Relaxed surfaces of CaNa2Mn2GeV2O12 (I41/acd)

Miller indices refer to the conventional cell with roughly a = 12.4 Å, c = 12.2 Å. A slab's termination, or an adsorbate's site, needn't be the most stable one. Unless it was free, the lattice is the bulk crystal's, which may come from another functional.

A (110) slab (4 Ca, 4 Ge, 8 Mn, 8 Na, 48 O and 8 V atoms), relaxed in r2SCAN with the first 32 atoms held:
80
Lattice="10.6428 0 0 -3.541 10.0365 0 0 0 23.7078" pbc="T T F"
O 0.801 2.698 8.939
O 0.979 7.338 8.939
Na 4.477 4.363 9.469
Na 7.946 5.673 9.469
V 4.466 0.605 9.555
O 3.561 2.02 9.643
O -1.781 8.016 9.643
V -2.686 9.431 9.555
O 8.691 1.881 9.698
O 3.732 8.155 9.698
O 6.164 0.934 9.867
O 6.259 9.103 9.867
O 2.229 4.424 10.454
O -0.448 5.613 10.454
Mn 1.775 2.509 10.603
Mn 7.097 2.509 10.603
Mn 0.005 7.527 10.603
Mn 5.326 7.527 10.603
O 1.322 0.595 10.751
O 0.458 9.442 10.751
O 8.03 4.084 11.339
O 4.394 5.952 11.339
O 5.502 3.137 11.508
O 6.921 6.899 11.508
O -0.01 2.998 11.562
O 1.791 7.039 11.562
Na 9.717 0.655 11.737
V -0.915 4.413 11.651
V 2.696 5.623 11.651
Na 2.706 9.381 11.737
O 2.75 2.32 12.267
O -0.969 7.717 12.267
O 5.71 2.201 5.92
O 7.873 4.01 5.868
O 5.355 5.047 6.323
O 0.558 4.135 6.362
Mn -1.046 4.683 6.395
O -1.146 6.331 6.375
Mn 5.497 0.493 6.645
Na 1.051 1.813 6.638
V 6.417 3.609 6.613
O 5.396 7.864 6.788
O 9.469 1.597 7.113
O 2.926 9 7.242
V 5.003 6.395 7.369
Na -0.876 8.236 7.467
O 3.213 6.223 7.771
O 4.129 0.038 7.973
O -2.54 9.925 7.99
Ca 4.994 9.838 8.084
O -1.279 4.32 8.203
O 6.525 3.456 8.274
Ge 2.601 7.775 8.442
Ge 9.705 2.6 8.485
Ca 0.988 5.012 8.492
O 5.767 6.238 8.861
O 7.537 1.22 12.344
Ge 7.935 7.617 12.721
Ca -0.783 10.031 12.714
Ge 4.372 2.757 12.764
O 4.754 8.475 12.931
O -3.049 9.338 13.003
Ca 6.764 4.819 13.122
O -0.769 4.906 13.216
O 2.359 5.057 13.233
O 4.983 1.205 13.435
Na 0.897 3.219 13.738
V 6.774 1.377 13.836
O 4.697 3.982 13.963
O 7.698 6.615 14.093
O 7.167 2.845 14.417
Mn 3.727 5.512 14.56
Na -0.719 6.83 14.568
V 4.648 8.628 14.593
O 0.633 1.311 14.826
O -1.211 9.15 14.844
Mn -2.815 9.7 14.81
O 7.125 0.028 14.882
O 3.942 7.219 15.286
O 6.103 9.03 15.337

A (110) slab with O2H added as an adsorbate (4 Ca, 4 Ge, 1 H, 8 Mn, 8 Na, 50 O and 8 V atoms, net moment 1 μB), relaxed in r2SCAN with the first 22 atoms held:
83
Lattice="10.6428 0 0 -3.541 10.0365 0 0 0 23.7078" pbc="T T F"
O 5.71 2.201 5.921
O 7.873 4.01 5.87
O 5.355 5.047 6.325
O 0.558 4.135 6.363
Mn -1.046 4.683 6.397
O -1.146 6.331 6.377
Mn 5.497 0.493 6.647
Na 1.051 1.813 6.639
V 6.417 3.609 6.614
O 5.396 7.864 6.79
O 9.469 1.597 7.114
O 2.926 9 7.244
V 5.003 6.395 7.37
Na -0.876 8.236 7.468
O 3.213 6.223 7.772
O 4.129 0.038 7.974
O -2.54 9.925 7.991
Ca 4.994 9.838 8.085
O -1.279 4.32 8.204
Ge 2.601 7.775 8.443
Ge 9.705 2.6 8.486
Ca 0.988 5.012 8.494
O 6.576 3.471 8.276
O 0.794 2.744 8.943
O 5.717 6.214 8.893
O 0.963 7.365 8.888
Na 7.944 5.698 9.441
V 4.382 0.797 9.481
O 3.433 2.234 9.523
Na 4.571 4.266 9.543
V -2.653 9.33 9.524
O 6.097 1.07 9.587
O -1.638 7.909 9.574
O 8.724 1.754 9.702
O 3.777 8.22 9.7
O 6.289 8.969 9.866
Mn 7.133 2.448 10.411
O 2.355 4.735 10.381
Mn 1.802 2.543 10.519
O 1.382 0.479 10.63
O -0.312 5.476 10.597
Mn 5.328 7.484 10.632
Mn -0.054 7.586 10.598
O 0.511 9.757 10.751
O 8.132 3.911 11.138
O 5.62 3.244 11.288
O 6.894 6.815 11.395
Na 2.808 9.33 11.444
O 1.622 7.337 11.507
O 0.23 2.873 11.585
V -0.843 4.234 11.619
V 2.523 5.889 11.631
Na 9.771 0.652 11.734
O 4.223 6.249 11.68
O 7.5 1.191 12.216
O 2.832 2.443 12.166
O -1.017 7.758 12.19
Ge 4.48 2.839 12.565
Ca 2.669 0.096 12.712
Ge 7.866 7.641 12.654
O 4.927 8.619 12.803
O -3.043 9.324 12.988
Ca 7.024 4.687 13.072
O -0.929 4.701 13.207
O 2.195 5.268 13.192
O 5.007 1.304 13.342
V 6.779 1.333 13.731
O 4.811 4.09 13.718
Na 1.086 3.336 13.766
Mn 3.951 5.76 14.047
O 7.661 6.575 13.984
O 1.253 1.253 14.358
O 7.254 2.761 14.35
Na -0.751 6.686 14.454
V 4.852 8.734 14.458
O 3.631 10.015 14.767
O -1.25 8.911 14.865
Mn -2.635 9.803 14.968
O 4.246 7.295 15.108
O 6.294 9.225 15.264
O 1.129 0.084 16.738
O 0.113 1.008 17.12
H 9.999 0.416 17.257

A (110) slab with O2H added as an adsorbate (4 Ca, 4 Ge, 1 H, 8 Mn, 8 Na, 50 O and 8 V atoms, net moment 1.1 μB), relaxed in r2SCAN with the first 22 atoms held:
83
Lattice="10.6428 0 0 -3.541 10.0365 0 0 0 23.7078" pbc="T T F"
O 5.71 2.201 5.921
O 7.873 4.01 5.87
O 5.355 5.047 6.325
O 0.558 4.135 6.363
Mn -1.046 4.683 6.397
O -1.146 6.331 6.377
Mn 5.497 0.493 6.647
Na 1.051 1.813 6.639
V 6.417 3.609 6.614
O 5.396 7.864 6.79
O 9.469 1.597 7.114
O 2.926 9 7.244
V 5.003 6.395 7.37
Na -0.876 8.236 7.468
O 3.213 6.223 7.772
O 4.129 0.038 7.974
O -2.54 9.925 7.991
Ca 4.994 9.838 8.085
O -1.279 4.32 8.204
Ge 2.601 7.775 8.443
Ge 9.705 2.6 8.486
Ca 0.988 5.012 8.494
O 6.572 3.468 8.279
O 0.794 2.744 8.943
O 5.718 6.205 8.897
O 0.941 7.355 8.859
V 4.383 0.812 9.467
O 3.428 2.242 9.54
Na 4.569 4.247 9.489
Na 7.938 5.719 9.483
V -2.641 9.358 9.538
O 6.09 1.099 9.566
O -1.643 7.896 9.624
O 8.701 1.775 9.697
O 3.735 8.197 9.7
O 6.345 9.045 9.881
O 2.405 4.758 10.323
Mn 7.106 2.485 10.389
Mn 1.793 2.545 10.524
Mn -0.027 7.613 10.567
O 1.431 0.499 10.664
O -0.269 5.475 10.706
Mn 5.344 7.414 10.736
O 0.541 9.768 10.741
O 8.108 3.914 11.119
O 5.587 3.27 11.306
Na 2.833 9.354 11.367
O 1.618 7.406 11.475
O 0.22 2.842 11.557
V -0.874 4.179 11.631
V 2.35 5.861 11.63
O 7.016 6.643 11.603
Na 9.715 0.71 11.658
O 7.467 1.201 12.21
O 2.797 2.445 12.227
O 3.971 6.106 12.157
O -0.894 7.824 12.274
Ca 2.759 0.102 12.623
Ge 4.468 2.841 12.579
Ge -2.604 7.508 12.724
O 4.876 8.573 12.73
O -3.056 9.259 12.877
O 1.74 5.194 13.08
O -1.055 4.526 13.24
Ca 7.069 4.748 13.212
O 4.984 1.275 13.318
V 6.754 1.295 13.722
O 4.727 4.064 13.789
Na 1.005 3.179 13.898
Mn 3.494 5.489 14.021
O -0.409 1.386 14.093
Na -0.252 6.368 14.235
O 8.008 6.611 14.174
O 7.159 2.722 14.38
V 4.703 8.578 14.371
Mn -3.259 10.011 14.477
O 3.578 9.916 14.727
O 1.861 0.137 14.88
O 4.019 7.132 14.889
O 6.224 8.906 15.217
O 2.679 4.764 15.513
O 1.675 5.746 15.849
H 2.171 6.318 16.453

A (110) slab (4 Ca, 4 Ge, 8 Mn, 8 Na, 48 O and 8 V atoms, net moment 0.1 μB), relaxed in r2SCAN with the first 22 atoms held:
80
Lattice="10.6428 0 0 -3.541 10.0365 0 0 0 23.7078" pbc="T T F"
O 5.71 2.201 5.921
O 7.873 4.01 5.87
O 5.355 5.047 6.325
O 0.558 4.135 6.363
Mn -1.046 4.683 6.397
O -1.146 6.331 6.377
Mn 5.497 0.493 6.647
Na 1.051 1.813 6.639
V 6.417 3.609 6.614
O 5.396 7.864 6.79
O 9.469 1.597 7.114
O 2.926 9 7.244
V 5.003 6.395 7.37
Na -0.876 8.236 7.468
O 3.213 6.223 7.772
O 4.129 0.038 7.974
O -2.54 9.925 7.991
Ca 4.994 9.838 8.085
O -1.279 4.32 8.204
Ge 2.601 7.775 8.443
Ge 9.705 2.6 8.486
Ca 0.988 5.012 8.494
O 6.572 3.47 8.278
O 0.801 2.74 8.926
O 5.727 6.202 8.892
O 0.95 7.349 8.871
V 4.393 0.812 9.465
O 6.103 1.087 9.536
O 3.435 2.243 9.528
Na 4.54 4.279 9.533
Na 7.949 5.726 9.479
V -2.639 9.361 9.539
O -1.634 7.906 9.619
O 8.709 1.779 9.704
O 3.74 8.23 9.684
O 6.347 9.034 9.888
Mn 7.096 2.47 10.38
O 2.325 4.717 10.411
Mn 1.803 2.551 10.507
Mn -0.026 7.613 10.576
O 1.433 0.502 10.666
O -0.337 5.487 10.67
Mn 5.337 7.39 10.678
O 0.561 9.767 10.746
O 8.077 3.906 11.135
O 5.57 3.226 11.276
Na 2.83 9.31 11.4
O 0.214 2.857 11.52
O 1.598 7.356 11.524
V -0.895 4.183 11.596
O 7.009 6.676 11.598
Na 9.709 0.716 11.658
V 2.406 5.846 11.7
O 4.071 6.178 11.889
O 7.466 1.154 12.227
O 2.809 2.456 12.229
O -0.921 7.859 12.27
Ca 2.765 0.126 12.615
Ge 4.482 2.854 12.591
Ge -2.636 7.549 12.729
O 4.869 8.553 12.939
O -3.073 9.297 12.908
O -1.007 4.554 13.208
Ca 7.104 4.756 13.2
O 1.951 5.271 13.285
O 4.991 1.295 13.354
V 6.766 1.308 13.743
Na 1.014 3.188 13.714
O 4.805 4.092 13.761
Mn 3.811 5.709 14.028
Na -0.224 6.458 14.038
O -0.417 1.449 14.082
O 8.011 6.63 14.168
O 7.203 2.747 14.354
Mn 0.294 0.055 14.491
V 4.723 8.657 14.569
O 3.585 10.003 14.841
O 1.879 0.25 14.861
O 4.059 7.231 15.17
O 6.285 9.027 15.339
